Relaxed structures: YHBr2

In YHBr2, every Y atom was replaced by In, Lu or Bi. Each began in the structure of YHBr2, and the atoms and the lattice relaxed within its symmetry.

YHBr2 (P63/mmc), relaxed in r2SCAN+rVV10 (our DFT code):
{"group": "P6_3/mmc", "cell": {"a": 3.816, "c": 14.001}, "sites": [["Br", "4f", "1/3", "2/3", 0.6135], ["H", "2c", "1/3", "2/3", 0.25], ["Y", "2b", 0, 0, 0.25]]}

YHBr2 (P63/mmc), relaxed in vdW-DF-C09 (SIESTA):
{"group": "P6_3/mmc", "cell": {"a": 3.782, "c": 13.727}, "sites": [["Br", "4f", "1/3", "2/3", 0.6109], ["H", "2c", "1/3", "2/3", 0.25], ["Y", "2b", 0, 0, 0.25]]}

InHBr2 (P63/mmc), unstable to distortion according to a learned potential, relaxed in r2SCAN+D3(BJ) (our DFT code):
{"group": "P6_3/mmc", "cell": {"a": 3.666, "c": 14.431}, "sites": [["Br", "4f", "1/3", "2/3", 0.6129], ["H", "2c", "1/3", "2/3", 0.25], ["In", "2b", 0, 0, 0.25]]}

InHBr2 (P63/mmc), unstable to distortion according to a learned potential, relaxed in rVV10 (our DFT code):
{"group": "P6_3/mmc", "cell": {"a": 3.73, "c": 14.427}, "sites": [["Br", "4f", "1/3", "2/3", 0.6086], ["H", "2c", "1/3", "2/3", 0.25], ["In", "2b", 0, 0, 0.25]]}

InHBr2 (P63/mmc), unstable to distortion according to a learned potential, relaxed in r2SCAN+rVV10 (our DFT code):
{"group": "P6_3/mmc", "cell": {"a": 3.663, "c": 14.378}, "sites": [["Br", "4f", "1/3", "2/3", 0.6123], ["H", "2c", "1/3", "2/3", 0.25], ["In", "2b", 0, 0, 0.25]]}

InHBr2 (P63/mmc), unstable to distortion according to a learned potential, relaxed in HSE06+D3 (VASP):
{"group": "P6_3/mmc", "cell": {"a": 3.665, "c": 14.735}, "sites": [["Br", "4f", "1/3", "2/3", 0.6168], ["H", "2c", "1/3", "2/3", 0.25], ["In", "2b", 0, 0, 0.25]]}

LuHBr2 (P63/mmc), relaxed in r2SCAN+rVV10 (our DFT code):
{"group": "P6_3/mmc", "cell": {"a": 3.713, "c": 13.98}, "sites": [["Br", "4f", "1/3", "2/3", 0.6147], ["H", "2c", "1/3", "2/3", 0.25], ["Lu", "2b", 0, 0, 0.25]]}

LuHBr2 (P63/mmc), relaxed in HSE06+D3 (VASP):
{"group": "P6_3/mmc", "cell": {"a": 3.736, "c": 14.256}, "sites": [["Br", "4f", "1/3", "2/3", 0.6175], ["H", "2c", "1/3", "2/3", 0.25], ["Lu", "2b", 0, 0, 0.25]]}

BiHBr2 (P63/mmc), unstable to distortion according to a learned potential, relaxed in r2SCAN+D3(BJ) (our DFT code):
{"group": "P6_3/mmc", "cell": {"a": 3.909, "c": 14.318}, "sites": [["Bi", "2b", 0, 0, 0.25], ["Br", "4f", "1/3", "2/3", 0.6091], ["H", "2c", "1/3", "2/3", 0.25]]}

BiHBr2 (P63/mmc), unstable to distortion according to a learned potential, relaxed in rVV10 (our DFT code):
{"group": "P6_3/mmc", "cell": {"a": 3.974, "c": 14.19}, "sites": [["Bi", "2b", 0, 0, 0.25], ["Br", "4f", "1/3", "2/3", 0.605], ["H", "2c", "1/3", "2/3", 0.25]]}

BiHBr2 (P63/mmc), unstable to distortion according to a learned potential, relaxed in r2SCAN+rVV10 (our DFT code):
{"group": "P6_3/mmc", "cell": {"a": 3.907, "c": 14.282}, "sites": [["Bi", "2b", 0, 0, 0.25], ["Br", "4f", "1/3", "2/3", 0.6086], ["H", "2c", "1/3", "2/3", 0.25]]}

BiHBr2 (P63/mmc), unstable to distortion according to a learned potential, relaxed in HSE06+D3 (VASP):
{"group": "P6_3/mmc", "cell": {"a": 3.911, "c": 14.571}, "sites": [["Bi", "2b", 0, 0, 0.25], ["Br", "4f", "1/3", "2/3", 0.6129], ["H", "2c", "1/3", "2/3", 0.25]]}

BiHBr2 (P63/mmc), held on the lattice of YHBr2, relaxed in r2SCAN+D3(BJ) (our DFT code):
{"group": "P6_3/mmc", "cell": {"a": 3.816, "c": 14.038}, "sites": [["Bi", "2b", 0, 0, 0.25], ["Br", "4f", "1/3", "2/3", 0.6049], ["H", "2c", "1/3", "2/3", 0.25]]}

BiHBr2 (P63/mmc), held on the lattice of YHBr2, relaxed in rVV10 (our DFT code):
{"group": "P6_3/mmc", "cell": {"a": 3.849, "c": 13.947}, "sites": [["Bi", "2b", 0, 0, 0.25], ["Br", "4f", "1/3", "2/3", 0.6007], ["H", "2c", "1/3", "2/3", 0.25]]}

BiHBr2 (P63/mmc), held on the lattice of YHBr2, relaxed in r2SCAN+rVV10 (our DFT code):
{"group": "P6_3/mmc", "cell": {"a": 3.816, "c": 13.993}, "sites": [["Bi", "2b", 0, 0, 0.25], ["Br", "4f", "1/3", "2/3", 0.6044], ["H", "2c", "1/3", "2/3", 0.25]]}

BiHBr2 (P63/mmc), held on the lattice of YHBr2, relaxed in HSE06+D3 (VASP):
{"group": "P6_3/mmc", "cell": {"a": 3.814, "c": 14.352}, "sites": [["Bi", "2b", 0, 0, 0.25], ["Br", "4f", "1/3", "2/3", 0.6089], ["H", "2c", "1/3", "2/3", 0.25]]}
